Relaxed surfaces of TaTi2C3 (Immm)

Miller indices refer to the conventional cell with roughly a = 3.1 Å, b = 9.3 Å, c = 4.4 Å. A slab's termination, or an adsorbate's site, needn't be the most stable one. Unless it was free, the lattice is the bulk crystal's, which may come from another functional.

A (130) slab (12 C, 4 Ta and 8 Ti atoms), relaxed in r2SCAN:
24
Lattice="4.3756 0 0 -2.1878 6.5666 0 0 0 21.4877" pbc="T T F"
C 2.188 0.01 7.441
C 0 2.185 7.432
C 2.188 4.382 7.415
Ti 0 0.006 7.562
Ti 2.188 2.185 7.554
Ta 0 4.392 7.566
C 2.188 2.188 9.631
C 0 4.395 9.626
C 2.188 6.556 9.624
Ti 2.188 0.001 9.669
Ta 0 2.179 9.672
Ti 2.188 4.394 9.69
Ta 0 0.012 11.816
Ti 2.188 2.19 11.819
Ti 0 4.364 11.798
C 2.188 0.003 11.856
C 0 2.202 11.864
C 2.188 4.362 11.862
Ti 2.188 0.006 13.934
Ti 0 2.185 13.925
Ta 2.188 4.366 13.922
C 2.188 2.181 14.047
C 0 0.006 14.056
C 0 4.376 14.073

A (130) slab with H added as an adsorbate (24 C, 1 H, 8 Ta and 16 Ti atoms), relaxed in r2SCAN with the first 24 atoms held:
49
Lattice="2.1878 6.5666 0 -8.7512 0 0 0 0 21.4877" pbc="T T F"
C -6.563 0.01 6.191
C -2.188 0.01 6.191
C -4.376 2.185 6.182
C 0 2.185 6.182
C -6.563 4.382 6.165
C -2.188 4.382 6.165
Ti -4.376 0.006 6.312
Ti 0 0.006 6.312
Ti -6.563 2.185 6.304
Ti -2.188 2.185 6.304
Ta -4.376 4.392 6.316
Ta 0 4.392 6.316
Ti -6.563 0.001 8.419
Ti -2.188 0.001 8.419
C -6.563 2.188 8.381
Ta -4.376 2.179 8.422
C -2.188 2.188 8.381
Ta 0 2.179 8.422
Ti -6.563 4.394 8.44
C -4.376 4.395 8.376
Ti -2.188 4.394 8.44
C 0 4.395 8.376
C -6.563 6.556 8.374
C -2.188 6.556 8.374
Ti -6.563 2.194 10.548
Ti -4.38 4.364 10.541
Ti 0.004 4.359 10.535
C -6.564 0.003 10.602
Ta -4.38 0.012 10.554
C -2.186 0.006 10.611
Ta 0.006 0.016 10.556
C -4.373 2.203 10.621
Ti -2.189 2.187 10.557
C -0.003 2.204 10.622
C -6.561 4.367 10.606
C -2.19 4.36 10.617
Ti -6.569 0.006 12.676
Ti -4.423 2.187 12.66
Ti 0.049 2.19 12.661
Ta -6.557 4.377 12.664
Ta -2.194 4.417 12.661
Ti 0.007 6.529 12.663
C -8.74 0.005 12.801
C -4.383 0.007 12.813
C -6.563 2.187 12.807
C -4.379 4.388 12.817
C 0.007 4.396 12.821
C -2.183 2.189 12.899
H -2.211 1.882 13.976

A (001) slab (12 C, 4 Ta and 8 Ti atoms), relaxed in r2SCAN:
24
Lattice="3.0972 0 0 0 9.2814 0 0 0 21.4634" pbc="T T F"
C 1.549 1.556 7.413
C 1.549 4.641 7.434
C 1.549 7.726 7.413
Ti 0 3.101 7.543
Ti 0 6.181 7.543
Ta 0 0 7.566
C 0 0 9.608
C 0 3.078 9.624
C 0 6.203 9.624
Ti 1.549 1.573 9.666
Ta 1.549 4.641 9.664
Ti 1.549 7.708 9.666
Ta 0 0 11.8
C 1.549 1.562 11.84
Ti 0 3.067 11.797
Ti 0 6.214 11.797
C 1.549 7.719 11.84
C 1.549 4.641 11.856
Ti 1.549 1.54 13.92
Ta 1.549 4.641 13.897
Ti 1.549 7.741 13.92
C 0 0 14.03
C 0 3.085 14.05
C 0 6.196 14.05

A (001) slab with H added as an adsorbate (24 C, 1 H, 8 Ta and 16 Ti atoms), relaxed in r2SCAN with the first 24 atoms held:
49
Lattice="6.1944 0 0 0 9.2814 0 0 0 21.4634" pbc="T T F"
C 1.549 1.556 6.163
C 4.646 1.556 6.163
C 1.549 4.641 6.184
C 4.646 4.641 6.184
C 1.549 7.726 6.163
C 4.646 7.726 6.163
Ta 0 0 6.316
Ta 3.097 0 6.316
Ti 0 3.101 6.293
Ti 3.097 3.101 6.293
Ti 0 6.181 6.293
Ti 3.097 6.181 6.293
C 0 0 8.358
C 3.097 0 8.358
Ti 1.549 1.573 8.416
Ti 4.646 1.573 8.416
C 0 3.078 8.374
C 3.097 3.078 8.374
Ta 1.549 4.641 8.414
Ta 4.646 4.641 8.414
C 0 6.203 8.374
C 3.097 6.203 8.374
Ti 1.549 7.708 8.416
Ti 4.646 7.708 8.416
Ta 0 0 10.546
Ta 3.097 0.001 10.542
Ti 0 3.071 10.544
Ti 3.097 3.074 10.533
Ti 0 6.212 10.544
Ti 3.097 6.207 10.533
C 1.547 1.564 10.596
C 4.647 1.564 10.596
C 1.547 4.641 10.607
C 4.648 4.641 10.607
C 1.547 7.719 10.596
C 4.647 7.719 10.596
Ti 1.583 1.577 12.649
Ti 4.612 1.577 12.649
Ta 1.545 4.642 12.642
Ta 4.65 4.642 12.642
Ti 1.583 7.706 12.649
Ti 4.611 7.706 12.649
C 0 0.003 12.82
C 3.097 0.002 12.775
C 0 3.093 12.794
C 3.097 3.086 12.804
C 0 6.192 12.795
C 3.097 6.198 12.802
H 0 9.258 13.932
